Relaxed structures from a DFT study of the 180° domain wall on (10-10) in wurtzite Al0.870La0.130N

They can include metastable forms and reference structures, such as a clean host or a free molecule. Learned potentials proposed many of the starting structures, and made any amorphous part.

The alloy with the wall at one place (Al94La14N108), relaxed in r2SCAN+rVV10:
216
Lattice="10.2957 0 -0.0062 0 9.645 -0.0001 -0.0077 1.5933 25.0758" pbc="T T T"
N 8.186 8.312 0.729
N 7.822 5.479 0.817
N 2.992 5.932 0.825
N 2.913 2.086 0.884
Al 9.766 5.557 0.942
Al 4.851 5.663 0.924
Al 10.043 8.633 0.893
Al 4.764 2.277 0.997
Al 4.622 8.726 1.018
N 2.714 8.751 1.015
Al 9.879 2.324 1.092
N 7.99 2.438 1.369
Al 2.172 0.672 1.845
La 2.227 4.039 1.798
N 10.251 3.995 1.848
Al 7.358 7.018 1.759
N 0.209 0.658 1.864
N 5.064 0.679 1.919
N 5.294 3.979 1.878
Al 7.315 4.059 1.901
N 0.285 7.066 1.864
Al 2.194 7.211 1.88
N 5.456 7.211 1.867
La 7.37 0.354 1.986
N 8.029 4.334 3.594
N 7.979 7.202 3.558
N 2.647 0.708 3.736
Al 4.549 0.72 3.732
Al 9.887 4.064 3.702
N 2.873 7.159 3.698
Al 4.809 7.163 3.691
Al 9.936 7.154 3.682
Al 10.115 0.652 3.788
Al 4.683 4.009 3.786
N 8.309 0.415 4.043
N 2.838 4.025 4.042
N 4.963 2.34 4.59
N 0.247 2.402 4.563
La 7.348 2.367 4.562
N 0.293 5.602 4.612
Al 7.386 5.72 4.575
N 0.358 8.662 4.639
Al 2.218 8.714 4.636
N 5.419 8.765 4.571
Al 2.176 2.369 4.666
Al 2.192 5.635 4.693
N 5.423 5.588 4.657
Al 7.429 8.598 4.684
N 8.139 5.776 6.281
Al 4.448 2.344 6.399
Al 4.658 5.599 6.447
Al 10.022 5.614 6.444
N 8.141 8.478 6.378
Al 10.016 8.665 6.428
Al 4.73 8.756 6.379
N 2.541 2.304 6.534
Al 10.183 2.414 6.493
N 2.777 5.667 6.477
N 2.8 8.753 6.466
N 8.362 2.51 6.557
N 5.165 0.775 7.079
N 0.153 0.657 7.406
Al 2.08 0.669 7.394
N 4.884 3.93 7.37
Al 2.279 4.035 7.389
N 0.334 4.054 7.438
Al 7.429 7.126 7.368
N 0.333 7.166 7.432
Al 2.231 7.187 7.404
N 5.452 7.158 7.379
La 7.537 0.682 7.495
La 7.275 4.13 7.575
N 2.788 4.019 9.23
N 8.057 7.068 9.195
Al 9.99 7.129 9.223
N 2.936 7.152 9.178
N 2.451 0.703 9.266
Al 4.7 4.012 9.303
Al 10.103 4.019 9.301
Al 4.895 7.086 9.253
La 4.782 0.732 9.351
Al 10.109 0.694 9.371
N 8.277 4.05 9.608
N 8.167 0.708 9.761
Al 2.175 2.445 10.067
Al 2.179 8.632 10.104
N 0.323 2.354 10.17
N 5.498 5.525 10.158
N 0.366 5.636 10.186
Al 2.272 5.614 10.153
N 0.301 8.674 10.212
Al 7.593 2.469 10.326
N 5.702 2.663 10.252
Al 7.474 5.566 10.344
N 5.655 8.461 10.31
Al 7.538 8.597 10.258
N 3.13 2.651 11.677
N 2.977 8.461 11.796
Al 9.987 2.421 11.947
N 8.175 8.356 11.94
Al 4.958 2.487 12.004
N 8.166 2.617 12.021
Al 4.859 5.54 12.002
Al 10.015 5.547 11.997
N 2.963 5.588 11.952
Al 4.845 8.593 12.016
Al 9.994 8.602 12.023
N 8.049 5.537 12.203
N 0.52 3.945 12.644
Al 2.4 4.015 12.716
La 2.424 10.435 12.839
N 0.376 7.09 12.948
Al 2.293 7.08 12.869
N 5.388 7.076 12.941
Al 7.336 7.107 12.943
Al 7.432 3.936 13.014
N 5.491 3.995 13.012
N 10.248 10.342 13.027
N 5.101 10.353 12.969
La 7.664 10.321 13.09
N 2.858 3.892 14.649
N 7.904 3.515 14.745
N 7.259 7.53 14.748
Al 4.813 3.887 14.775
N 2.359 7.185 14.817
Al 5.375 7.279 14.831
Al 0.377 7.185 14.88
La 0.282 3.77 14.972
Al 0.253 10.23 15.025
Al 5.359 10.325 14.988
N 2.155 10.399 15.136
N 7.171 10.311 15.382
Al 2.954 5.581 15.662
N 4.79 2.273 15.814
La 7.719 5.511 15.795
N 4.929 5.608 15.774
N 9.918 8.665 15.795
Al 2.821 8.764 15.813
Al 2.919 2.248 15.912
N 10.008 5.797 15.87
N 4.719 8.745 15.853
Al 7.997 8.764 15.91
Al 7.979 2.166 16.002
N 9.829 1.894 16.103
N 2.085 5.248 17.263
N 2.079 8.851 17.503
Al 5.401 2.29 17.618
Al 0.248 5.517 17.633
N 2.195 2.248 17.718
Al 5.406 5.524 17.687
N 7.455 8.643 17.732
Al 0.199 8.726 17.658
Al 5.509 8.729 17.656
Al 0.264 2.147 17.785
N 7.327 2.329 17.833
N 7.266 5.395 18.129
N 4.605 3.911 18.268
Al 2.719 3.924 18.397
N 9.995 3.868 18.49
Al 2.83 10.247 18.485
N 5.08 7.15 18.623
N 4.815 10.318 18.568
Al 7.999 10.291 18.609
Al 8.134 3.834 18.683
La 2.732 7.012 18.746
Al 7.988 7.078 18.712
N 10.032 7.081 18.69
N 9.901 10.256 18.671
N 2.091 4.39 20.175
N 2.15 9.96 20.22
Al 0.102 4.014 20.425
La 5.612 4.027 20.391
Al 0.267 10.178 20.439
Al 5.512 10.268 20.426
N 7.447 10.281 20.405
N 7.441 7.139 20.494
Al 5.503 7.222 20.502
N 7.987 3.858 20.59
Al 0.219 7.147 20.628
N 2.035 7.198 20.925
La 2.696 2.338 21.205
N 5.004 2.078 21.436
Al 8.2 2.142 21.377
N 10.199 2.238 21.384
Al 8.15 5.613 21.393
Al 2.877 8.73 21.447
Al 8.004 8.728 21.368
N 9.895 8.734 21.441
N 4.832 8.761 21.37
Al 2.733 5.64 21.514
N 10.01 5.555 21.522
N 4.613 5.824 21.461
N 7.223 5.831 22.983
N 7.402 1.946 23.084
N 7.373 8.724 23.139
Al 5.48 2.106 23.214
Al 5.351 5.692 23.179
Al 0.349 8.724 23.22
N 2.267 8.826 23.24
Al 5.468 8.775 23.223
Al 0.366 2.319 23.353
Al 0.362 5.528 23.361
N 2.302 5.523 23.396
N 2.233 2.298 23.46
Al 7.974 7.206 24.006
Al 8.161 10.166 23.993
Al 2.934 3.862 24.147
N 4.981 3.906 24.052
La 7.735 3.955 24.145
N 4.877 7.213 24.103
N 9.956 7.153 24.11
Al 2.958 7.267 24.074
N 10.094 10.322 24.055
Al 2.831 10.346 24.202
N 4.79 10.3 24.191
N 10.152 3.923 24.254

The alloy with the wall at one place (Al94La14N108), relaxed in r2SCAN+rVV10:
216
Lattice="10.2957 0 0 0 9.645 0 0.1991 1.6333 25.1039" pbc="T T T"
N 8.188 2.653 0.849
N 7.973 8.41 0.753
La 0.081 8.655 0.798
N 2.766 2.395 0.904
Al 4.697 2.376 0.91
N 2.705 8.682 0.915
Al 4.687 8.71 0.936
Al 10.079 2.444 0.985
Al 4.931 5.489 0.985
Al 10.084 5.47 1.174
N 3.052 5.55 1.185
N 8.208 5.534 1.412
N 5.08 0.744 1.71
Al 2.324 0.778 1.842
N 5.55 3.867 1.839
N 5.467 7.115 1.809
La 7.41 0.698 1.86
Al 2.302 3.974 1.875
N 0.401 3.917 1.99
Al 7.482 3.954 1.976
Al 7.437 7.102 1.962
N 0.357 0.981 2.079
Al 2.406 7.049 2.055
N 0.551 6.845 2.177
N 2.966 0.442 3.54
N 3.071 4.1 3.541
Al 4.819 0.659 3.56
Al 4.942 7.114 3.642
Al 4.938 3.955 3.671
N 8.013 3.871 3.81
Al 9.958 3.919 3.828
N 8.124 7.141 3.804
Al 9.992 0.786 3.893
Al 10.042 7.065 3.859
N 2.993 7.159 3.908
N 8.15 0.733 4.075
N 5.741 8.769 4.148
Al 2.344 5.466 4.563
N 5.569 5.54 4.59
Al 7.478 5.519 4.635
Al 2.169 8.772 4.572
N 5.382 2.273 4.679
N 0.253 8.732 4.719
Al 7.57 8.731 4.675
La 2.412 2.306 4.829
Al 7.452 2.318 4.785
N 0.089 2.378 4.825
N 0.37 5.5 4.799
N 3.063 5.064 6.257
La 4.956 8.873 6.341
N 2.617 9.188 6.323
Al 4.932 5.35 6.414
N 8.047 5.482 6.458
N 8.039 2.378 6.579
Al 9.939 5.521 6.608
N 7.904 8.736 6.63
Al 9.927 8.782 6.644
Al 4.892 2.414 6.707
Al 9.921 2.367 6.654
N 3.065 2.323 7.072
La 2.425 7.073 7.257
Al 7.455 3.937 7.415
N 5.574 3.95 7.432
N 5.358 6.867 7.438
Al 7.372 6.976 7.385
Al 7.445 0.851 7.459
Al 2.299 3.905 7.514
N 0.32 3.962 7.493
N 0.231 0.764 7.567
Al 2.211 0.799 7.58
N 5.575 0.966 7.563
N 10.337 7.157 7.594
N 7.364 6.753 9.211
N 7.489 0.985 9.298
N 7.584 3.875 9.278
Al 5.503 6.978 9.333
Al 5.581 0.839 9.411
Al 5.63 3.94 9.352
Al 0.431 3.989 9.417
N 2.347 4.069 9.368
N 2.437 0.738 9.481
Al 0.508 0.764 9.495
Al 0.511 7.148 9.489
N 2.423 7.128 9.552
Al 8.21 2.397 10.193
Al 3.005 2.471 10.172
Al 8.131 5.377 10.162
N 5.069 8.74 10.212
La 8.131 8.684 10.155
N 4.939 2.395 10.282
N 10.111 2.373 10.256
Al 3.018 5.537 10.325
N 4.891 5.461 10.251
Al 3.063 8.735 10.294
N 10.089 5.578 10.353
N 0.151 8.781 10.36
N 2.215 2.743 11.875
N 7.352 5.184 11.852
N 7.645 2.335 12.002
Al 5.505 5.436 12.049
Al 5.716 2.37 12.052
Al 0.382 2.467 12.078
Al 0.599 5.551 12.145
N 2.491 5.568 12.148
N 2.527 8.6 12.073
Al 0.645 8.745 12.169
Al 5.614 8.771 12.161
N 7.479 8.919 12.363
Al 8.143 3.866 12.933
Al 8.182 0.851 13.019
N 4.933 3.862 13.007
Al 3.007 4.016 13.002
N 10.069 4.032 13.04
Al 3.068 7.119 13.039
N 5.033 7.096 12.99
N 5.269 10.437 12.964
La 3.001 0.947 13.052
La 8.213 6.904 13.079
N 0.265 7.161 13.106
N 10.26 10.42 13.072
N 7.516 1.09 14.746
N 7.546 3.985 14.729
N 2.353 3.922 14.831
Al 5.588 3.915 14.807
Al 5.651 10.499 14.809
Al 0.416 3.969 14.862
N 2.597 7.148 14.939
Al 5.423 7.069 14.893
Al 0.684 7.165 14.938
Al 0.494 10.418 14.991
N 7.24 6.847 15.104
N 2.337 10.435 15.252
Al 8.157 2.504 15.711
N 4.904 5.413 15.71
N 5.026 8.859 15.662
N 4.93 2.365 15.753
N 10.104 2.392 15.827
Al 8.084 5.404 15.836
Al 3.05 5.476 15.774
N 10.111 5.59 15.806
Al 3.088 8.812 15.837
La 8.069 8.778 15.815
Al 3.023 2.408 15.872
N 0.173 8.736 15.864
N 7.4 2.572 17.417
Al 5.503 5.481 17.512
Al 0.581 2.392 17.613
Al 5.527 2.41 17.598
N 7.403 5.336 17.56
N 2.459 5.429 17.569
Al 0.605 5.485 17.579
Al 0.827 8.832 17.633
Al 5.305 8.777 17.587
N 2.486 2.434 17.666
N 2.694 8.838 17.684
N 7.13 8.656 17.894
N 4.75 7.067 18.175
Al 8.115 3.922 18.504
N 10.105 3.974 18.517
Al 2.867 7.101 18.483
N 0.266 10.394 18.516
Al 3.078 3.954 18.574
N 4.973 3.959 18.606
N 0.536 7.159 18.554
Al 3.061 10.485 18.579
N 5.005 10.465 18.632
La 8.437 7.024 18.696
La 8.181 10.492 18.665
N 2.395 3.92 20.343
Al 0.471 3.956 20.345
Al 5.613 3.899 20.44
N 7.585 3.91 20.363
La 5.507 7.229 20.365
Al 0.596 10.438 20.382
N 2.481 10.501 20.389
Al 0.686 7.158 20.467
N 2.612 7.173 20.542
Al 5.541 10.496 20.56
N 7.432 10.454 20.786
N 7.804 7.147 20.911
N 10.131 2.388 21.229
N 10.2 8.787 21.183
Al 3.069 2.401 21.344
Al 3.034 5.4 21.322
N 10.219 5.54 21.306
Al 3.007 8.969 21.325
N 4.986 2.409 21.422
Al 8.276 5.433 21.407
Al 8.169 2.39 21.483
N 4.901 5.291 21.489
Al 8.243 8.865 21.472
N 4.835 9.079 21.567
Al 0.508 2.368 23.041
N 2.344 5.228 23.028
Al 0.465 8.864 23.016
N 2.278 9.155 23.015
N 7.543 5.16 23.061
N 7.472 9.04 23.118
N 2.43 2.357 23.178
Al 5.682 5.377 23.197
Al 0.524 5.453 23.168
Al 5.654 8.921 23.249
Al 5.636 2.373 23.265
N 7.555 2.383 23.337
N 10.03 10.433 23.643
La 2.957 7.206 24.008
Al 8.196 10.415 24.02
Al 3.085 10.475 24.021
Al 3.048 3.884 24.07
N 4.977 3.922 24.142
Al 8.329 3.904 24.12
N 10.255 3.879 24.085
N 5.446 7.127 24.15
La 8.053 7.133 24.2
N 0.278 7.194 24.185
N 4.979 10.43 24.16

The alloy with the wall at one place (Al94La14N108), relaxed in r2SCAN+rVV10:
216
Lattice="10.2957 0 0 0 9.645 0 0.1991 1.6333 25.1039" pbc="T T T"
N 7.983 8.394 0.737
N 8.197 2.663 0.83
La 0.101 8.646 0.787
N 2.794 2.386 0.923
Al 4.718 2.366 0.937
N 2.728 8.677 0.929
Al 10.093 2.443 0.965
Al 4.952 5.487 1.008
Al 4.707 8.705 0.956
N 3.077 5.541 1.204
Al 10.105 5.466 1.159
N 8.228 5.531 1.41
N 5.109 0.733 1.747
La 7.438 0.697 1.829
N 5.49 7.115 1.84
Al 2.341 0.771 1.855
N 5.569 3.864 1.866
Al 2.329 3.964 1.893
N 0.426 3.912 1.969
Al 7.499 3.955 1.974
Al 7.46 7.097 1.964
N 0.372 0.977 2.052
Al 2.424 7.041 2.063
N 0.569 6.838 2.163
N 2.987 0.442 3.555
Al 4.846 0.639 3.606
N 3.103 4.084 3.566
Al 4.97 3.951 3.709
Al 4.957 7.109 3.675
N 8.037 3.874 3.799
Al 9.987 3.914 3.79
N 8.151 7.143 3.806
Al 10.076 7.061 3.843
Al 10.021 0.78 3.856
N 3.016 7.144 3.905
N 8.174 0.719 4.048
N 5.729 8.751 4.237
Al 2.399 5.46 4.588
N 5.596 5.545 4.639
Al 7.501 5.519 4.644
Al 2.233 8.756 4.596
N 5.427 2.258 4.718
N 0.305 8.736 4.684
Al 7.576 8.729 4.674
Al 7.484 2.312 4.762
N 0.115 2.376 4.779
N 0.41 5.479 4.769
La 2.446 2.292 4.856
N 3.127 5.095 6.297
N 2.71 9.124 6.36
N 8.061 2.385 6.542
Al 5.005 5.366 6.491
N 8.068 5.457 6.458
Al 9.959 5.471 6.534
La 5.044 8.791 6.474
Al 9.941 8.797 6.545
Al 9.96 2.368 6.593
N 7.939 8.751 6.61
Al 4.996 2.358 6.742
N 3.149 2.28 7.067
La 2.3 7.041 7.309
Al 7.487 3.926 7.437
N 10.292 7.146 7.438
N 0.325 0.763 7.466
Al 7.556 0.855 7.479
N 0.411 3.941 7.492
Al 2.392 3.882 7.547
N 5.609 3.927 7.516
Al 7.545 6.979 7.474
Al 2.248 0.77 7.599
N 5.561 6.82 7.625
N 5.698 0.932 7.735
N 8.307 1.041 9.158
N 8.137 3.909 9.191
Al 10.143 0.816 9.324
Al 10.063 3.941 9.325
Al 4.918 3.967 9.316
N 2.981 4.058 9.316
N 8.146 6.851 9.25
Al 10.004 7.07 9.328
N 2.832 0.713 9.447
Al 4.789 0.79 9.398
Al 4.862 7.042 9.409
N 2.966 7.102 9.502
Al 7.504 2.419 10.12
Al 7.494 5.365 10.135
N 5.555 2.371 10.204
Al 2.338 2.471 10.197
N 0.437 5.528 10.203
N 5.19 8.745 10.22
La 7.522 8.86 10.212
N 0.42 2.379 10.292
Al 2.331 5.541 10.305
N 5.537 5.505 10.344
Al 2.269 8.684 10.272
N 0.257 8.753 10.261
N 8.315 5.11 11.791
N 8.046 2.301 11.946
N 3.105 2.76 11.868
Al 4.949 2.491 11.974
Al 10.133 5.426 12.023
N 2.826 8.515 12.017
Al 4.705 8.656 12.044
Al 9.975 2.315 12.119
N 2.847 5.537 12.138
Al 4.752 5.506 12.126
Al 10.078 8.825 12.248
N 8.219 9.018 12.437
N 5.293 10.398 12.846
Al 7.33 0.898 12.925
Al 7.5 3.835 12.862
N 5.571 3.984 12.94
La 7.498 6.913 12.897
La 2.577 0.871 13.027
N 0.357 3.878 12.996
Al 2.272 4.001 12.98
N 0.274 7.091 13.034
Al 2.309 7.081 13.022
N 5.127 7.128 13.038
N 0.203 10.437 13.162
N 7.255 1.215 14.715
N 7.601 4.038 14.742
Al 5.617 3.962 14.846
Al 5.426 10.532 14.833
Al 0.382 3.932 14.915
N 2.315 3.927 14.908
N 2.429 7.139 14.947
Al 5.341 7.117 14.938
Al 0.514 7.126 14.982
N 7.22 6.901 15.121
Al 0.478 10.42 15.066
N 2.334 10.452 15.313
La 8.056 8.911 15.611
Al 8.095 2.531 15.694
N 4.858 5.45 15.711
N 4.907 8.872 15.659
N 4.864 2.438 15.765
Al 2.996 5.488 15.775
Al 8.095 5.457 15.815
N 10.075 5.56 15.845
Al 2.988 2.439 15.903
N 10.038 2.358 15.866
N 10.419 8.732 15.911
Al 2.992 8.791 15.857
N 7.359 2.607 17.407
N 7.378 5.346 17.541
Al 5.483 5.496 17.518
Al 5.497 2.432 17.608
Al 0.587 5.487 17.621
N 2.448 5.452 17.596
Al 5.295 8.816 17.566
Al 0.559 2.39 17.651
N 2.456 2.446 17.698
Al 0.79 8.812 17.678
N 2.653 8.821 17.712
N 7.127 8.781 17.708
N 4.779 7.101 18.188
Al 8.095 3.948 18.501
N 10.09 3.968 18.536
Al 2.887 7.107 18.511
N 0.259 10.389 18.543
Al 3.059 3.966 18.596
N 4.953 3.981 18.619
N 0.467 7.149 18.574
La 8.365 7.118 18.55
Al 3.029 10.484 18.592
N 4.976 10.479 18.629
La 8.172 10.526 18.626
N 2.387 3.918 20.364
N 7.576 3.906 20.358
Al 0.463 3.952 20.363
La 5.51 7.213 20.394
Al 0.587 10.434 20.403
N 2.473 10.499 20.408
Al 5.608 3.9 20.451
Al 0.642 7.148 20.468
N 2.595 7.167 20.544
Al 5.536 10.493 20.557
N 7.834 7.155 20.81
N 7.431 10.445 20.762
N 10.128 2.385 21.24
N 10.21 8.785 21.204
Al 3.023 5.4 21.338
N 10.224 5.532 21.328
Al 3 8.962 21.335
Al 3.069 2.397 21.357
N 4.987 2.405 21.43
Al 8.285 5.448 21.367
Al 8.256 8.859 21.441
Al 8.165 2.385 21.47
N 4.892 5.286 21.51
N 4.833 9.075 21.572
Al 0.515 2.366 23.045
N 7.553 5.176 23.034
Al 0.477 8.859 23.024
N 2.291 9.15 23.034
N 2.355 5.226 23.051
N 7.483 9.027 23.091
N 2.441 2.354 23.196
Al 5.693 5.373 23.21
Al 0.534 5.451 23.174
Al 5.646 2.369 23.27
N 7.564 2.38 23.329
Al 5.665 8.92 23.252
N 10.04 10.43 23.642
La 2.973 7.202 24.027
Al 8.206 10.405 24.003
Al 3.103 10.471 24.034
Al 3.067 3.881 24.087
Al 8.336 3.912 24.098
N 10.262 3.877 24.08
N 5 3.916 24.163
N 5.463 7.126 24.166
La 8.069 7.135 24.202
N 0.291 7.192 24.193
N 4.999 10.427 24.175

The alloy with the wall at one place (Al94La14N108), relaxed in r2SCAN+rVV10:
216
Lattice="10.2957 0 0 0 9.645 0 0.1991 1.6333 25.1039" pbc="T T T"
N 7.974 8.366 0.694
N 8.191 2.667 0.81
La 0.101 8.644 0.781
N 2.809 2.388 0.921
Al 4.734 2.373 0.935
N 2.738 8.684 0.926
Al 10.092 2.45 0.955
Al 4.958 5.494 1.007
Al 4.719 8.708 0.952
N 3.082 5.545 1.201
Al 10.119 5.468 1.16
N 8.239 5.53 1.417
N 5.128 0.738 1.745
La 7.455 0.686 1.795
Al 2.342 0.776 1.848
N 5.491 7.119 1.846
N 5.571 3.871 1.872
Al 2.336 3.967 1.889
N 0.368 0.981 2.048
N 0.43 3.911 1.971
Al 7.499 3.953 1.969
Al 7.46 7.094 1.957
Al 2.429 7.046 2.059
N 0.574 6.842 2.167
N 2.988 0.447 3.549
Al 4.849 0.645 3.6
N 3.098 4.089 3.569
Al 4.965 3.957 3.712
Al 4.952 7.112 3.678
N 8.03 3.875 3.801
Al 9.98 3.916 3.789
N 8.144 7.148 3.804
Al 10.069 7.065 3.841
Al 10.011 0.785 3.851
N 3.01 7.149 3.908
N 8.16 0.725 4.034
N 5.719 8.754 4.241
Al 2.39 5.465 4.588
N 5.586 5.55 4.649
Al 7.492 5.521 4.643
Al 2.224 8.764 4.59
N 5.417 2.262 4.728
N 0.294 8.742 4.684
Al 7.564 8.736 4.668
Al 7.472 2.313 4.765
N 0.104 2.377 4.783
N 0.399 5.483 4.77
La 2.439 2.294 4.852
N 3.11 5.104 6.303
N 2.691 9.138 6.357
Al 4.989 5.373 6.502
N 8.048 5.459 6.463
Al 9.941 5.475 6.532
La 5.027 8.806 6.468
Al 9.92 8.8 6.543
N 8.042 2.384 6.555
Al 9.942 2.368 6.594
N 7.919 8.756 6.609
Al 4.978 2.364 6.751
N 3.128 2.286 7.073
La 2.283 7.055 7.304
N 10.276 7.149 7.437
N 0.296 0.762 7.476
Al 7.538 0.852 7.499
N 0.388 3.945 7.493
Al 2.372 3.89 7.547
N 5.589 3.932 7.532
Al 7.469 3.93 7.45
Al 7.521 6.984 7.473
Al 2.22 0.776 7.601
N 5.531 6.838 7.638
N 5.676 0.938 7.752
N 8.272 1.021 9.192
N 8.108 3.911 9.217
N 8.123 6.847 9.242
Al 10.11 0.803 9.335
Al 10.039 3.944 9.316
Al 4.894 3.965 9.332
N 2.958 4.067 9.321
Al 9.977 7.072 9.324
N 2.797 0.717 9.45
Al 4.753 0.799 9.408
Al 4.82 7.057 9.421
N 2.93 7.111 9.511
Al 7.458 2.408 10.123
N 5.523 2.365 10.237
Al 2.334 2.479 10.195
Al 7.468 5.382 10.157
N 0.402 5.526 10.209
La 7.447 8.819 10.237
N 0.403 2.386 10.283
Al 2.3 5.548 10.306
N 5.512 5.513 10.339
N 0.226 8.738 10.272
Al 2.264 8.688 10.298
N 5.126 8.769 10.257
N 8.271 5.149 11.832
N 3.118 2.74 11.871
N 7.996 2.316 11.95
Al 4.955 2.457 12.034
Al 10.121 5.428 12.03
Al 9.914 2.358 12.059
Al 4.742 5.529 12.096
N 2.823 5.567 12.131
N 2.811 8.543 12.066
Al 4.693 8.711 12.104
Al 9.965 8.755 12.214
N 8.098 8.865 12.468
Al 7.477 3.826 12.914
La 2.263 0.907 12.967
Al 7.486 0.882 13.015
N 0.381 3.868 13.019
Al 2.303 4.01 12.98
N 5.561 4.007 12.995
Al 2.192 7.098 13.036
N 5.161 7.145 13.023
N 5.388 10.411 13.009
N 10.3 10.421 13.028
N 0.229 7.08 13.056
La 7.502 6.776 13.174
N 8.072 4.016 14.734
N 8.113 1.15 14.768
N 2.952 3.94 14.789
Al 4.862 3.96 14.786
Al 4.622 7.076 14.815
Al 10.032 3.954 14.866
N 2.744 7.121 14.877
Al 4.757 10.52 14.864
Al 9.962 10.482 14.927
Al 10.168 7.114 15.037
N 2.933 10.521 15.14
N 8.366 6.821 15.372
La 7.238 8.776 15.427
N 5.445 5.561 15.631
N 5.446 2.406 15.706
Al 7.372 2.53 15.669
Al 2.344 5.482 15.728
N 4.831 8.771 15.694
N 0.377 2.405 15.78
Al 2.319 2.448 15.82
Al 7.387 5.367 15.845
N 0.458 5.46 15.784
N 0.134 8.842 15.839
Al 2.874 8.809 15.833
N 7.423 2.577 17.512
N 2.54 5.414 17.612
Al 5.38 5.507 17.591
N 6.951 8.639 17.635
Al 5.099 8.763 17.614
Al 0.782 8.875 17.614
Al 0.558 2.405 17.697
N 2.466 2.435 17.687
Al 5.527 2.413 17.666
N 7.276 5.303 17.676
Al 0.684 5.441 17.671
N 2.65 8.871 17.683
N 4.654 7.073 18.26
La 8.47 7.099 18.252
N 0.6 7.157 18.545
La 8.155 10.352 18.49
Al 3.083 3.932 18.598
N 4.952 3.941 18.633
Al 8.117 3.928 18.564
N 10.101 3.992 18.555
Al 2.783 7.112 18.551
N 0.239 10.41 18.553
Al 3.03 10.513 18.591
N 4.964 10.468 18.63
N 2.409 3.922 20.367
N 7.595 3.915 20.391
Al 0.492 3.965 20.39
La 5.61 7.226 20.36
Al 0.59 10.45 20.407
N 2.48 10.506 20.404
Al 5.635 3.906 20.466
Al 0.619 7.166 20.471
Al 5.568 10.495 20.546
N 2.574 7.183 20.576
N 7.961 7.171 20.604
N 7.477 10.447 20.67
N 10.155 2.399 21.248
N 10.244 8.808 21.212
Al 3.046 5.426 21.329
Al 8.322 5.487 21.315
N 10.253 5.54 21.338
Al 3.018 8.959 21.324
Al 3.088 2.399 21.357
N 5.01 2.404 21.427
Al 8.191 2.38 21.425
Al 8.303 8.848 21.36
N 4.92 5.311 21.496
N 4.857 9.073 21.549
Al 0.535 2.379 23.048
N 2.38 5.234 23.049
N 7.582 5.231 23
Al 0.506 8.874 23.021
N 7.507 9.022 23.013
N 2.32 9.162 23.032
N 2.463 2.364 23.197
Al 5.718 5.395 23.199
Al 0.558 5.462 23.175
Al 5.685 8.927 23.229
Al 5.668 2.378 23.263
N 7.585 2.389 23.297
N 10.062 10.44 23.643
La 2.996 7.212 24.014
Al 8.22 10.401 23.957
Al 3.123 10.48 24.031
Al 3.091 3.891 24.082
Al 8.346 3.936 24.061
N 10.275 3.891 24.078
N 5.029 3.932 24.158
N 5.486 7.143 24.169
N 0.313 7.205 24.2
La 8.091 7.167 24.208
N 5.024 10.432 24.169
